Relaxed surfaces of Mo3Se3Tl (P63/m)

Miller indices refer to the conventional cell with roughly a = 9.0 Å, c = 4.5 Å. A slab's termination, or an adsorbate's site, needn't be the most stable one. Unless it was free, the lattice is the bulk crystal's, which may come from another functional.

A (10-10) slab (12 Mo, 12 Se and 4 Tl atoms), relaxed in r2SCAN:
28
Lattice="4.492 0 0 0 9.1405 0 0 0 28.1925" pbc="T T F"
Se 1.123 3.5 7.303
Se 3.369 6.499 7.776
Tl 1.123 9.109 7.808
Mo 3.369 4.028 8.692
Mo 1.123 5.529 8.942
Se 3.369 1.57 9.633
Mo 1.123 3.078 9.881
Mo 3.369 6.074 10.362
Se 1.123 7.582 10.636
Mo 3.369 3.614 11.305
Mo 1.123 5.112 11.546
Se 1.123 2.646 12.48
Tl 3.369 0.01 12.825
Se 3.369 5.641 12.973
Se 1.123 8.069 15.219
Tl 1.123 4.56 15.368
Se 3.369 1.925 15.712
Mo 3.369 8.599 16.647
Mo 1.123 0.956 16.887
Se 3.369 6.129 17.557
Mo 1.123 7.637 17.83
Mo 3.369 1.493 18.311
Se 1.123 3 18.56
Mo 3.369 8.182 19.251
Mo 1.123 0.543 19.5
Tl 3.369 4.602 20.384
Se 1.123 7.212 20.417
Se 3.369 1.071 20.89

A (12-30) slab (24 Mo, 24 Se and 8 Tl atoms), relaxed in r2SCAN:
56
Lattice="4.492 0 0 0 24.1836 0 0 0 29.6313" pbc="T T F"
Se 1.123 17.192 7.32
Se 3.369 19.88 8.712
Mo 3.369 17.238 8.784
Se 3.369 14.624 8.898
Mo 1.123 18.576 9.508
Mo 1.123 15.947 9.597
Tl 1.123 22.226 9.589
Se 1.123 1.63 10.341
Mo 3.369 18.64 11.025
Mo 3.369 16.012 11.117
Tl 3.369 12.443 11.426
Se 3.369 4.319 11.74
Mo 3.369 1.683 11.823
Mo 1.123 17.35 11.836
Se 1.123 19.98 11.791
Se 1.123 14.708 11.948
Se 3.369 23.249 11.931
Mo 1.123 3.025 12.538
Mo 1.123 0.403 12.644
Tl 1.123 6.734 12.556
Se 1.123 10.235 13.23
Se 3.369 17.39 13.368
Mo 3.369 3.084 14.058
Mo 3.369 0.456 14.168
Tl 3.369 20.616 14.352
Se 3.369 12.93 14.663
Se 1.123 4.439 14.801
Se 3.369 7.653 14.831
Mo 3.369 10.294 14.755
Mo 1.123 1.798 14.877
Se 1.123 23.345 14.969
Tl 1.123 15.659 15.279
Mo 1.123 11.636 15.463
Mo 1.123 9.008 15.573
Se 1.123 18.885 16.263
Se 3.369 1.857 16.401
Mo 3.369 11.689 16.988
Tl 3.369 5.357 17.075
Mo 3.369 9.067 17.093
Se 1.123 13.026 17.701
Se 3.369 21.568 17.684
Mo 1.123 10.409 17.809
Se 3.369 16.296 17.84
Mo 3.369 18.925 17.795
Se 1.123 7.773 17.891
Tl 1.123 23.833 18.205
Mo 1.123 20.263 18.514
Mo 1.123 17.636 18.606
Se 3.369 10.462 19.29
Tl 3.369 14.049 20.043
Mo 3.369 20.329 20.035
Mo 3.369 17.699 20.124
Se 1.123 21.652 20.733
Mo 1.123 19.037 20.847
Se 1.123 16.396 20.919
Se 3.369 19.084 22.311

A (11-20) slab (18 Mo, 18 Se and 6 Tl atoms), relaxed in r2SCAN:
42
Lattice="4.492 0 0 0 15.8319 0 0 0 29.712" pbc="T T F"
Se 1.123 8.352 7.312
Se 3.369 5.539 8.392
Mo 3.369 8.127 8.76
Se 3.369 10.739 9.171
Mo 1.123 6.708 9.321
Mo 1.123 9.31 9.716
Tl 3.369 2.913 10.494
Tl 1.123 12.85 10.458
Mo 3.369 6.494 10.828
Mo 3.369 9.095 11.219
Se 1.123 5.06 11.405
Mo 1.123 7.677 11.78
Se 1.123 0.5 11.856
Se 1.123 10.271 12.222
Se 3.369 13.492 12.924
Se 3.369 7.439 13.293
Mo 3.369 0.247 13.353
Se 3.369 2.852 13.8
Mo 1.123 14.66 13.891
Mo 1.123 1.425 14.316
Tl 1.123 5.399 14.859
Tl 3.369 10.433 14.853
Mo 3.369 14.407 15.396
Mo 3.369 1.172 15.821
Se 1.123 12.98 15.912
Se 1.123 8.392 16.42
Mo 1.123 15.585 16.359
Se 1.123 2.34 16.788
Se 3.369 5.561 17.49
Mo 3.369 8.155 17.932
Se 3.369 15.332 17.856
Se 3.369 10.772 18.307
Mo 1.123 6.737 18.493
Mo 1.123 9.338 18.884
Tl 1.123 12.919 19.218
Tl 3.369 2.982 19.254
Mo 3.369 6.522 19.996
Mo 3.369 9.123 20.391
Se 1.123 5.093 20.541
Mo 1.123 7.705 20.952
Se 1.123 10.293 21.32
Se 3.369 7.48 22.4

A (21-30) slab (24 Mo, 24 Se and 8 Tl atoms), relaxed in r2SCAN with the first 30 atoms held:
56
Lattice="4.492 0 0 0 24.1836 0 0 0 29.2474" pbc="T T F"
Mo 1.123 15.02 11.563
Mo 3.369 7.437 11.701
Mo 1.123 5.937 11.958
Tl 3.369 1.727 12.13
Se 1.123 17.479 12.481
Se 3.369 9.907 12.627
Mo 1.123 8.409 12.871
Se 3.369 14.482 12.982
Se 1.123 23.521 13.274
Mo 3.369 5.41 13.385
Se 1.123 3.913 13.628
Se 3.369 20.524 13.775
Tl 1.123 12.092 14.125
Mo 3.369 7.882 14.298
Mo 1.123 6.383 14.555
Mo 3.369 22.983 14.693
Mo 1.123 21.484 14.95
Tl 3.369 17.274 15.122
Se 1.123 8.842 15.473
Se 3.369 1.27 15.619
Mo 1.123 23.956 15.863
Se 3.369 5.845 15.974
Se 1.123 14.884 16.266
Mo 3.369 20.957 16.377
Se 1.123 19.459 16.62
Se 3.369 11.887 16.767
Tl 1.123 3.455 17.117
Mo 3.369 23.429 17.29
Mo 1.123 21.929 17.547
Mo 3.369 14.346 17.685
Se 1.123 16.521 7.295
Se 3.369 13.554 7.824
Mo 3.369 16.027 8.676
Mo 1.123 14.529 8.961
Tl 3.369 10.582 9.361
Se 3.369 18.516 9.569
Mo 1.123 17.008 9.838
Se 1.123 7.966 10.295
Mo 3.369 14.034 10.399
Se 1.123 12.517 10.697
Se 3.369 4.963 10.812
Tl 1.123 20.318 11.227
Mo 3.369 16.512 11.275
Tl 3.369 9.048 18.02
Mo 1.123 12.854 17.973
Se 1.123 0.219 18.436
Se 3.369 16.848 18.551
Mo 1.123 15.332 18.849
Se 3.369 21.4 18.953
Mo 3.369 12.358 19.409
Se 1.123 10.85 19.678
Tl 1.123 18.784 19.886
Mo 3.369 14.837 20.286
Mo 1.123 13.339 20.572
Se 1.123 15.811 21.423
Se 3.369 12.845 21.952
